Relaxed structures from a DFT study of a free-standing (001) film of 2 cation layers cut from polar orthorhombic (Pca21) Hf0.5Zr0.5O2; polar axis c, Hf and Zr in alternate planes, with 2 H2O taken up on each face and 1 × (H⁺ taken off on the positive face and H⁺ added on the negative face) per 26 Å² cell

They can include metastable forms, forms that only their symmetry keeps from distorting, and reference structures, such as a clean host or a free molecule. Many lattices were held, and may come from another functional. Learned potentials proposed many of the starting structures, and made any amorphous part.

A film (8 H, 2 Hf, 12 O and 2 Zr atoms), relaxed in r2SCAN+rVV10:
24
Lattice="5.0381 0 0 -0.0016 5.2489 0 0 0 20.8" pbc="T T F"
H 2.444 1.239 6.991
O 2.177 1.448 7.89
O 2.891 4.079 7.925
H 3.622 4.74 7.934
H 1.063 2.633 8.085
O 0.474 3.288 8.543
O 4.676 0.715 8.659
Zr 3.703 2.416 9.167
Hf 1.37 5.089 9.153
O 2.277 1.282 10.399
O 2.736 3.906 10.443
O 0.349 4.559 10.992
O 4.636 1.963 11.107
Hf 3.683 0.193 11.689
Zr 1.362 2.843 11.655
O 2.22 1.33 12.925
O 2.705 3.988 12.918
H 0.589 0.625 13.392
O 4.694 0.374 13.521
O 0.336 3.151 13.675
H 4.965 4.085 13.734
H 2.53 1.615 13.788
H 4.692 2.472 13.791
H 2.461 4.245 13.809

A film (8 H, 2 Hf, 12 O and 2 Zr atoms), relaxed in r2SCAN+rVV10:
24
Lattice="5.0381 0 0 -0.0016 5.2489 0 0 0 21.1" pbc="T T F"
H 2.478 1.225 6.984
O 2.195 1.456 7.873
O 2.898 4.097 7.914
H 3.632 4.757 7.912
H 1.071 2.645 8.006
O 0.473 3.3 8.446
O 4.694 0.725 8.568
Zr 3.727 2.421 9.123
Hf 1.361 5.089 9.114
O 2.287 1.255 10.402
O 2.737 3.872 10.435
O 0.288 4.508 10.884
O 4.681 1.924 10.999
Hf 3.685 0.2 11.649
Zr 1.347 2.855 11.629
O 2.732 1.785 12.93
O 2.288 4.419 12.873
H 1.557 4.975 13.213
H 4.186 2.628 13.313
O 4.937 0.219 13.385
O 0.057 2.97 13.511
H 4.979 3.96 13.693
H 2.35 1.583 13.789
H 4.671 0.779 14.116

A film (8 H, 2 Hf, 12 O and 2 Zr atoms), relaxed in r2SCAN+rVV10:
24
Lattice="5.0381 0 0 -0.0016 5.2489 0 0 0 21.1" pbc="T T F"
H 2.514 1.145 6.99
O 2.222 1.416 7.865
H 1.065 2.599 8.001
O 2.92 4.08 8.042
H 4.059 5.203 8.154
O 4.716 0.666 8.433
O 0.486 3.232 8.491
Zr 3.669 2.508 9.1
Hf 1.463 5.019 9.105
O 2.297 1.232 10.388
O 2.727 3.844 10.491
O 0.265 4.485 10.861
O 4.681 1.891 10.968
Zr 1.308 2.832 11.636
Hf 3.685 0.196 11.66
O 2.717 1.781 12.93
O 2.267 4.414 12.88
H 1.543 4.971 13.229
H 4.131 2.642 13.308
O 4.931 0.231 13.394
O 0.009 2.977 13.5
H 4.947 3.963 13.699
H 2.349 1.564 13.792
H 4.68 0.817 14.11
